Relaxed structures from a DFT study of these cases:
- a full inhibitor layer of pyridine (bound by pyridine + H* → C5H6N*) on amorphous TiO2 with 4.1 OH per nm²
- an inhibitor layer of pyridine (bound by pyridine + H* → C5H6N*) on amorphous TiO2 with 4.1 OH per nm²

They can include metastable forms and reference structures, such as a clean host or a free molecule. Learned potentials proposed many of the starting structures, and made any amorphous part.

A slab (C5H11NO75Ti36), relaxed in r2SCAN+rVV10 with the first 47 atoms held:
128
Lattice="13 0 0 -6.5 11.2583 0 0 0 30" pbc="T T F"
O 7.145 3.862 6
O -3.152 5.491 6.403
O 4.19 3.112 6.476
O 3.922 0.177 6.751
Ti 8.773 4.061 6.781
O -2.293 8.465 6.923
O 9.6 2.466 7.042
Ti 5.65 3.967 7.07
Ti -2.344 6.75 7.475
Ti 3.905 1.723 7.724
O 5.365 5.664 7.66
Ti -2.189 10.043 7.885
O -0.652 6.258 7.987
Ti 9.406 1.253 8.396
O 8.118 4.448 8.43
O 4.618 8.38 8.356
O 4.009 11.092 8.418
O 5.609 2.754 8.466
O 7.615 0.843 8.588
O 2.293 1.978 8.579
O -0.467 9.516 8.633
O -3.709 9.711 8.83
Ti 5.281 6.845 9.042
O 4.681 0.531 9.054
O -3.212 6.684 9.059
O 7.301 7.459 9.077
O 1.489 4.777 9.332
O 6.505 10.214 9.357
Ti 4.756 9.804 9.48
Ti 6.247 1.338 9.596
Ti 8.244 5.801 9.605
Ti 0.101 5.889 9.558
Ti -5.105 9.102 9.731
O 9.809 2.031 9.945
O 3.756 6.204 9.909
Ti 1.299 1.832 10.098
Ti 0.307 9.35 10.187
O 2.165 9.78 10.227
O -0.526 1.768 10.281
O 6.402 5.481 10.282
O 0.693 7.411 10.531
Ti 2.87 4.807 10.566
O -1.097 5.112 10.661
O 4.293 3.589 10.766
O 5.373 8.192 10.752
O -0.17 11.157 10.923
O 1.778 0.325 10.963
O 6.782 2.575 11.064
Ti 10.991 1.428 11.206
O 8.893 5.048 11.158
O 1.804 3.08 11.344
O -1.368 8.981 11.322
O 4.388 10.725 11.272
Ti 5.811 4.26 11.442
O -4.405 8.735 11.428
Ti -2.457 4.95 11.83
Ti 2.674 10.14 11.968
O 10.673 3.066 12.143
O 1.958 5.508 12.11
O 8.765 0.724 12.152
Ti 1.517 7.301 12.292
Ti -2.865 8.572 12.324
O 4.695 5.578 12.378
Ti 5.095 7.501 12.37
O 3.13 8.111 12.356
O 0.938 9.347 12.438
O -2.444 6.771 12.525
Ti -0.738 10.412 12.64
Ti 2.161 0.097 12.725
Ti 7.455 1.855 12.673
O -2.701 10.584 12.751
O 6.832 6.969 12.96
O 11.911 1.232 13.075
Ti 1.876 3.413 13.208
O 6.363 3.884 13.311
O 6.253 0.766 13.459
O 5.47 8.922 13.522
O 2.184 1.659 13.592
O -5.558 10.337 13.598
O -2.19 4.761 13.773
Ti -1.446 2.986 13.869
H 0.197 5.974 13.941
O 0.48 6.9 13.859
Ti 5.43 10.813 13.942
O 0.278 3.663 13.982
Ti 7.323 8.348 13.992
O 3.451 10.45 13.985
O 8.401 2.585 14.133
O -3.747 8.196 14.066
O -1.092 9.275 14.099
O 3.253 4.037 14.236
Ti 4.798 4.94 14.2
Ti -2.92 6.422 14.422
O 4.423 6.659 14.7
H 7.129 0.352 14.96
O 8.533 5.588 15.008
Ti 7.509 4.125 15.053
Ti -0.323 8.24 15.331
O 10.795 2.466 15.398
O 1.428 8.831 15.414
O -1.632 6.837 15.541
O 7.866 0.323 15.599
Ti 2.734 10.033 15.62
O 5.746 11.126 15.567
O 5.873 4.56 15.697
O 6.828 8.049 15.692
Ti 9.087 1.854 15.796
H -3.832 9.982 15.996
H 0.698 0.077 16.103
Ti 5.086 7.605 16.132
C -3.723 11.027 16.26
N 1.65 0.488 16.362
O 3.994 8.985 16.442
H -1.603 11.024 16.41
C 4.002 0.37 16.474
O 8.177 3.169 16.546
H 10.858 0.284 16.726
C 1.661 1.793 16.66
H 0.693 2.278 16.684
O 9.882 0.338 16.785
C 4.041 1.724 16.785
H 4.991 2.223 16.941
C 2.855 2.444 16.886
O -0.803 8.944 16.962
H 2.856 3.501 17.115
H 5.496 5.678 17.419
H -1.485 8.496 17.471
O 5.072 6.535 17.584
